Relaxed structures: F-43m InAs(110) on Fd-3m ZnRh2O4(110)

2 cells of InAs(110) on 1 of ZnRh2O4(110), with [001] along [1-10]; the film is strained by −1.2% and −1.2% in the plane and +1.0% along its normal. The learned potential PET-MAD placed the film on the substrate, for up to three pairs of terminations. DFT then relaxed up to 6 Å on each side of the interface, with the rest of the substrate held and the rest of the film rigid, and the same atoms of each slab alone.

The interface (22 As, 22 In, 64 O, 32 Rh and 16 Zn atoms), relaxed in r2SCAN+rVV10:
156
Lattice="6.0143 0 0 0 8.5055 0 0 0 60.48" pbc="T T F"
Rh 6.014 3.13 6.781
O 0.002 1.215 6.992
O 3.007 1.213 7.098
Rh 1.532 1.063 8.294
Rh 4.483 1.061 8.293
O 1.361 3.161 8.321
O 4.654 3.16 8.319
O 1.627 7.588 8.437
O 4.389 7.587 8.436
Zn 3.008 4.035 8.697
Zn 0.002 6.809 8.872
O 3.008 0.99 9.749
O 0.003 1.149 9.733
Rh 0.001 3.187 9.848
Rh 3.008 7.467 9.86
O 6.013 5.239 10.009
O 3.007 5.412 10.005
Zn 0.002 0.042 11.371
Zn 3.008 2.091 11.379
O 1.38 3.263 11.359
O 4.635 3.265 11.359
Rh 1.502 5.316 11.393
Rh 4.512 5.318 11.393
O 1.606 7.358 11.387
O 4.408 7.358 11.389
O 0 5.234 12.765
O 3.007 5.398 12.765
Rh 0 3.19 12.881
Rh 3.007 7.442 12.881
O 3.007 0.981 12.997
O 0 1.145 12.997
Rh 1.504 1.063 14.384
Rh 4.511 1.063 14.384
O 1.388 3.107 14.384
O 4.627 3.107 14.384
Zn 3.007 4.253 14.384
Zn 0 6.379 14.384
O 1.62 7.524 14.384
O 4.395 7.524 14.384
O 3.007 0.981 15.772
O 0 1.145 15.772
Rh 0 3.19 15.888
Rh 3.007 7.442 15.888
O 0 5.234 16.004
O 3.007 5.398 16.004
Zn 0 0 17.391
Zn 3.007 2.126 17.391
O 1.388 3.272 17.391
O 4.627 3.272 17.391
Rh 1.504 5.316 17.391
Rh 4.511 5.316 17.391
O 1.62 7.36 17.391
O 4.395 7.36 17.391
O 0 5.234 18.779
O 3.007 5.398 18.779
Rh 0 3.19 18.895
Rh 3.007 7.442 18.895
O 3.007 0.981 19.011
O 0 1.145 19.011
Rh 1.504 1.063 20.398
Rh 4.511 1.063 20.398
O 1.388 3.107 20.398
O 4.627 3.107 20.398
Zn 3.007 4.253 20.398
Zn 0 6.379 20.398
O 1.62 7.524 20.398
O 4.395 7.524 20.398
O 3.007 0.981 21.786
O 0 1.145 21.786
Rh 0 3.19 21.902
Rh 3.007 7.442 21.902
O 0 5.234 22.018
O 3.007 5.398 22.018
Zn 0 0 23.406
Zn 3.007 2.126 23.406
O 1.388 3.272 23.406
O 4.627 3.272 23.406
Rh 1.504 5.316 23.406
Rh 4.511 5.316 23.406
O 1.62 7.36 23.406
O 4.395 7.36 23.406
O 0 5.234 24.793
O 3.007 5.398 24.793
Rh 0 3.19 24.909
Rh 3.007 7.442 24.909
O 3.007 0.981 25.025
O 0 1.145 25.025
Rh 1.508 1.071 26.409
Rh 4.508 1.07 26.403
O 1.372 3.119 26.424
O 4.628 3.111 26.41
Zn 3.01 4.242 26.409
Zn 0.007 6.363 26.406
O 1.62 7.53 26.402
O 4.42 7.533 26.395
O 3.011 0.975 27.8
O 6.012 1.159 27.773
Rh 5.999 3.191 27.949
Rh 3.026 7.432 27.913
O 6.003 5.234 28.03
O 3.046 5.381 28.029
Zn 6.002 8.222 29.028
O 1.625 7.32 29.3
Zn 2.976 2.12 29.447
O 1.355 3.263 29.43
Rh 1.536 5.269 29.394
O 4.373 7.324 29.407
O 4.624 3.23 29.464
Rh 4.499 5.295 29.456
O 3.002 5.238 30.743
O 0.079 5.193 30.788
In 6.002 2.965 31.209
Rh 2.482 7.126 31.348
As 2.31 1.05 31.641
In 5.025 0.149 31.732
As 0.452 6.433 32.193
As 4.848 4.053 33.639
In 3.298 6.317 33.734
In 3.213 2.004 34.029
As 4.783 8.436 34.354
In 0.154 4.14 35.968
As 1.914 6.105 36.022
As 1.759 2.076 36.173
In 0.521 8.297 36.225
In 3.34 1.97 38.262
As 4.866 4.096 38.262
In 3.34 6.222 38.262
As 4.866 8.349 38.262
As 1.859 1.97 40.435
In 0.333 4.096 40.435
As 1.859 6.223 40.435
In 0.333 8.349 40.435
In 3.34 1.97 42.609
As 4.866 4.096 42.608
In 3.34 6.222 42.609
As 4.866 8.349 42.608
As 1.859 1.97 44.782
In 0.333 4.096 44.782
As 1.859 6.223 44.782
In 0.333 8.349 44.782
In 3.34 1.97 46.955
As 4.866 4.096 46.955
In 3.34 6.222 46.955
As 4.866 8.349 46.955
In 0.355 4.101 49.093
In 0.355 8.354 49.093
As 1.891 1.974 49.151
As 1.891 6.227 49.151
As 4.858 4.105 51.261
As 4.858 8.358 51.261
In 3.329 1.979 51.388
In 3.329 6.231 51.388
In 0.775 4.105 52.99
In 0.775 8.358 52.99
As 2.077 1.978 53.73
As 2.077 6.231 53.73

The strained slab of F-43m InAs(110) alone (22 As and 22 In atoms), relaxed in r2SCAN+rVV10:
44
Lattice="6.0143 0 0 0 8.5055 0 0 0 35.84" pbc="T T F"
As 2.121 1.992 6.799
As 2.12 6.245 6.799
In 0.819 4.118 7.537
In 0.82 8.372 7.538
In 3.373 1.993 9.141
In 3.372 6.245 9.142
As 4.901 4.12 9.266
As 4.901 8.371 9.267
As 1.935 1.988 11.377
In 0.398 4.115 11.435
As 1.934 6.241 11.379
In 0.398 8.367 11.436
In 3.383 1.984 13.574
As 4.909 4.11 13.573
In 3.383 6.236 13.574
As 4.909 8.363 13.573
As 1.902 1.984 15.746
In 0.376 4.11 15.747
As 1.902 6.237 15.746
In 0.376 8.363 15.747
In 3.383 1.984 17.92
As 4.909 4.11 17.92
In 3.383 6.236 17.92
As 4.909 8.363 17.92
As 1.902 1.984 20.093
In 0.376 4.11 20.093
As 1.902 6.237 20.093
In 0.376 8.363 20.093
In 3.383 1.984 22.266
As 4.909 4.11 22.266
In 3.383 6.236 22.266
As 4.909 8.363 22.266
In 0.398 4.115 24.404
In 0.398 8.367 24.404
As 1.934 1.988 24.462
As 1.934 6.241 24.462
As 4.901 4.119 26.572
As 4.901 8.372 26.572
In 3.372 1.992 26.699
In 3.372 6.245 26.699
In 0.818 4.119 28.301
In 0.818 8.371 28.301
As 2.12 1.992 29.041
As 2.12 6.245 29.041

The interface (22 As, 22 In, 64 O, 32 Rh and 16 Zn atoms), relaxed in r2SCAN+rVV10:
156
Lattice="6.0143 0 0 0 8.5055 0 0 0 60.48" pbc="T T F"
O 1.12 3.341 6.924
O 1.909 7.204 7.016
Rh 1.469 5.368 7.102
Zn 2.135 1.981 7.491
O 2.953 5.316 8.385
O 5.998 5.281 8.361
Rh 5.927 3.287 8.538
Rh 3.035 7.325 8.525
O 3.023 0.884 8.632
O 0.001 1.239 8.674
Rh 1.486 1.058 10.047
Rh 4.524 1.067 10.034
O 1.301 3.102 9.987
Zn 2.966 4.286 10.024
Zn 0.025 6.369 9.98
O 1.689 7.536 10.016
O 4.57 3.123 10.071
O 4.446 7.528 10.063
O 3.019 0.962 11.439
O 5.997 1.158 11.414
Rh 5.993 3.196 11.541
Rh 3.029 7.439 11.538
O 0.002 5.237 11.647
O 3.004 5.393 11.655
Zn 0 0 13.038
Zn 3.007 2.126 13.038
O 1.388 3.272 13.038
O 4.627 3.272 13.038
Rh 1.504 5.316 13.038
Rh 4.511 5.316 13.038
O 1.62 7.36 13.038
O 4.395 7.36 13.038
O 0 5.234 14.425
O 3.007 5.398 14.425
Rh 0 3.19 14.541
Rh 3.007 7.442 14.541
O 3.007 0.981 14.657
O 0 1.145 14.657
Rh 1.504 1.063 16.045
Rh 4.511 1.063 16.045
O 1.388 3.107 16.045
O 4.627 3.107 16.045
Zn 3.007 4.253 16.045
Zn 0 6.379 16.045
O 1.62 7.524 16.045
O 4.395 7.524 16.045
O 3.007 0.981 17.432
O 0 1.145 17.432
Rh 0 3.19 17.548
Rh 3.007 7.442 17.548
O 0 5.234 17.664
O 3.007 5.398 17.664
Zn 0 0 19.052
Zn 3.007 2.126 19.052
O 1.388 3.272 19.052
O 4.627 3.272 19.052
Rh 1.504 5.316 19.052
Rh 4.511 5.316 19.052
O 1.62 7.36 19.052
O 4.395 7.36 19.052
O 0 5.234 20.439
O 3.007 5.398 20.439
Rh 0 3.19 20.555
Rh 3.007 7.442 20.555
O 3.007 0.981 20.671
O 0 1.145 20.671
Rh 1.504 1.063 22.059
Rh 4.511 1.063 22.059
O 1.388 3.107 22.059
O 4.627 3.107 22.059
Zn 3.007 4.253 22.059
Zn 0 6.379 22.059
O 1.62 7.524 22.059
O 4.395 7.524 22.059
O 3.007 0.981 23.447
O 0 1.145 23.447
Rh 0 3.19 23.563
Rh 3.007 7.442 23.563
O 0 5.234 23.679
O 3.007 5.398 23.679
Zn 0 0 25.066
Zn 3.007 2.126 25.066
O 1.388 3.272 25.066
O 4.627 3.272 25.066
Rh 1.504 5.316 25.066
Rh 4.511 5.316 25.066
O 1.62 7.36 25.066
O 4.395 7.36 25.066
O 0.001 5.232 26.443
O 3.002 5.396 26.45
Rh 0.013 3.194 26.568
Rh 2.987 7.432 26.577
O 2.98 0.966 26.677
O 0.016 1.152 26.676
Rh 4.497 1.063 28.037
O 4.621 3.094 27.998
Rh 1.502 1.07 28.069
O 1.395 3.111 28.086
Zn 3.035 4.216 28.062
Zn 5.98 6.348 28.069
O 1.589 7.518 28.09
O 4.363 7.512 28.073
O 5.961 1.179 29.396
O 3.05 0.943 29.459
Rh 5.995 3.186 29.641
Rh 3.023 7.424 29.635
O 5.998 5.219 29.676
O 3.151 5.402 29.653
Zn 0.089 8.323 30.699
O 4.476 3.309 30.874
O 4.525 7.34 30.945
Rh 4.554 5.299 31.16
In 1.661 5.364 31.231
In 3.344 1.681 31.504
As 1.161 2.954 31.72
As 1.891 7.785 32.066
As 4.229 5.337 33.568
In 5.775 7.451 33.723
As 4.378 1.131 33.859
In 5.803 3.265 33.926
In 2.791 1.098 35.931
In 2.875 5.432 35.891
As 1.268 7.485 35.913
As 1.379 3.298 35.983
As 4.32 1.134 38.093
In 5.846 3.26 38.094
As 4.32 5.387 38.093
In 5.846 7.513 38.094
In 2.839 1.134 40.267
As 1.313 3.26 40.266
In 2.839 5.386 40.267
As 1.313 7.513 40.266
As 4.32 1.134 42.439
In 5.846 3.26 42.44
As 4.32 5.387 42.439
In 5.846 7.513 42.44
In 2.839 1.134 44.613
As 1.313 3.26 44.613
In 2.839 5.386 44.613
As 1.313 7.513 44.613
As 4.32 1.134 46.786
In 5.846 3.26 46.786
As 4.32 5.387 46.786
In 5.846 7.513 46.786
In 2.817 1.139 48.924
In 2.817 5.391 48.924
As 1.28 3.265 48.982
As 1.28 7.518 48.982
As 4.328 1.143 51.092
As 4.328 5.396 51.092
In 5.857 3.269 51.219
In 5.857 7.522 51.219
In 2.397 1.143 52.821
In 2.397 5.395 52.821
As 1.095 3.268 53.561
As 1.095 7.521 53.561

The interface (22 As, 22 In, 64 O, 32 Rh and 16 Zn atoms), relaxed in r2SCAN+rVV10:
156
Lattice="6.0143 0 0 0 8.5055 0 0 0 60.48" pbc="T T F"
O 6.001 5.27 6.978
Rh 0 3.436 7.14
O 0.004 1.305 7.274
Zn 0.004 6.482 8.441
Rh 1.523 1.046 8.536
Rh 4.495 1.043 8.536
O 1.389 3.115 8.531
O 4.625 3.114 8.532
O 1.591 7.599 8.629
O 4.428 7.6 8.63
Zn 3.007 4.084 8.856
O 3.01 0.962 9.945
O 6.012 1.179 9.957
Rh 3.009 7.446 10.008
Rh 0.001 3.191 10.063
O 6.014 5.229 10.177
O 3.007 5.417 10.178
O 1.388 3.271 11.544
O 4.628 3.273 11.544
Zn 0 8.476 11.545
Zn 3.01 2.094 11.567
Rh 1.497 5.324 11.558
Rh 4.517 5.325 11.558
O 1.62 7.358 11.557
O 4.393 7.358 11.559
O 0 5.234 12.939
O 3.007 5.398 12.939
Rh 0 3.19 13.055
Rh 3.007 7.442 13.055
O 3.007 0.981 13.171
O 0 1.145 13.171
Rh 1.504 1.063 14.559
Rh 4.511 1.063 14.559
O 1.388 3.107 14.559
O 4.627 3.107 14.559
Zn 3.007 4.253 14.559
Zn 0 6.379 14.559
O 1.62 7.524 14.559
O 4.395 7.524 14.559
O 3.007 0.981 15.947
O 0 1.145 15.947
Rh 0 3.19 16.063
Rh 3.007 7.442 16.063
O 0 5.234 16.179
O 3.007 5.398 16.179
Zn 0 0 17.566
Zn 3.007 2.126 17.566
O 1.388 3.272 17.566
O 4.627 3.272 17.566
Rh 1.504 5.316 17.566
Rh 4.511 5.316 17.566
O 1.62 7.36 17.566
O 4.395 7.36 17.566
O 0 5.234 18.954
O 3.007 5.398 18.954
Rh 0 3.19 19.07
Rh 3.007 7.442 19.07
O 3.007 0.981 19.186
O 0 1.145 19.186
Rh 1.504 1.063 20.573
Rh 4.511 1.063 20.573
O 1.388 3.107 20.573
O 4.627 3.107 20.573
Zn 3.007 4.253 20.573
Zn 0 6.379 20.573
O 1.62 7.524 20.573
O 4.395 7.524 20.573
O 3.007 0.981 21.961
O 0 1.145 21.961
Rh 0 3.19 22.077
Rh 3.007 7.442 22.077
O 0 5.234 22.193
O 3.007 5.398 22.193
Zn 0 0 23.58
Zn 3.007 2.126 23.58
O 1.388 3.272 23.58
O 4.627 3.272 23.58
Rh 1.504 5.316 23.58
Rh 4.511 5.316 23.58
O 1.62 7.36 23.58
O 4.395 7.36 23.58
O 0 5.234 24.968
O 3.007 5.398 24.968
Rh 0 3.19 25.084
Rh 3.007 7.442 25.084
O 3.007 0.981 25.2
O 0 1.145 25.2
Rh 1.501 1.066 26.573
Rh 4.508 1.069 26.568
O 1.378 3.117 26.607
O 4.613 3.11 26.565
Zn 3.006 4.263 26.614
Zn 0.005 6.366 26.593
O 1.629 7.517 26.595
O 4.417 7.523 26.571
O 2.996 0.971 27.916
O 6.008 1.173 27.957
Rh 5.98 3.216 28.118
Rh 3.032 7.445 28.089
O 3.011 5.418 28.245
O 5.978 5.235 28.264
Zn 2.826 2.241 29.4
Zn 0.002 8.452 29.444
O 4.509 3.323 29.506
O 1.671 7.411 29.533
O 1.281 3.326 29.613
O 4.419 7.369 29.617
Rh 4.508 5.348 29.655
Rh 1.431 5.356 29.692
O 3.516 1.212 30.888
O 2.931 5.636 31.038
Rh 2.956 7.796 31.165
In 5.107 2.502 31.436
As 0.062 4.981 31.697
As 0.939 0.541 31.869
In 5.294 7.27 32.529
In 2.286 5.031 33.125
As 3.757 2.995 33.78
As 3.132 7.428 33.881
In 1.918 1.27 34.218
As 0.702 5.334 35.761
In 4.981 7.293 35.986
As 0.243 1.095 36.141
In 5.001 3.409 36.058
In 1.907 1.093 38.135
As 3.433 3.219 38.135
In 1.907 5.345 38.135
As 3.433 7.472 38.135
As 0.426 1.093 40.308
In 4.914 3.219 40.308
As 0.426 5.346 40.308
In 4.914 7.472 40.308
In 1.907 1.093 42.481
As 3.433 3.219 42.481
In 1.907 5.345 42.481
As 3.433 7.472 42.481
As 0.426 1.093 44.654
In 4.914 3.219 44.654
As 0.426 5.346 44.654
In 4.914 7.472 44.654
In 1.907 1.093 46.827
As 3.433 3.219 46.827
In 1.907 5.345 46.827
As 3.433 7.472 46.827
As 0.458 1.097 49.023
In 4.936 3.224 48.965
As 0.458 5.35 49.023
In 4.936 7.477 48.965
As 3.425 3.228 51.133
As 3.425 7.481 51.133
In 1.896 1.102 51.261
In 1.896 5.354 51.261
In 5.356 3.228 52.863
In 5.356 7.481 52.863
As 0.644 1.101 53.602
As 0.644 5.354 53.602
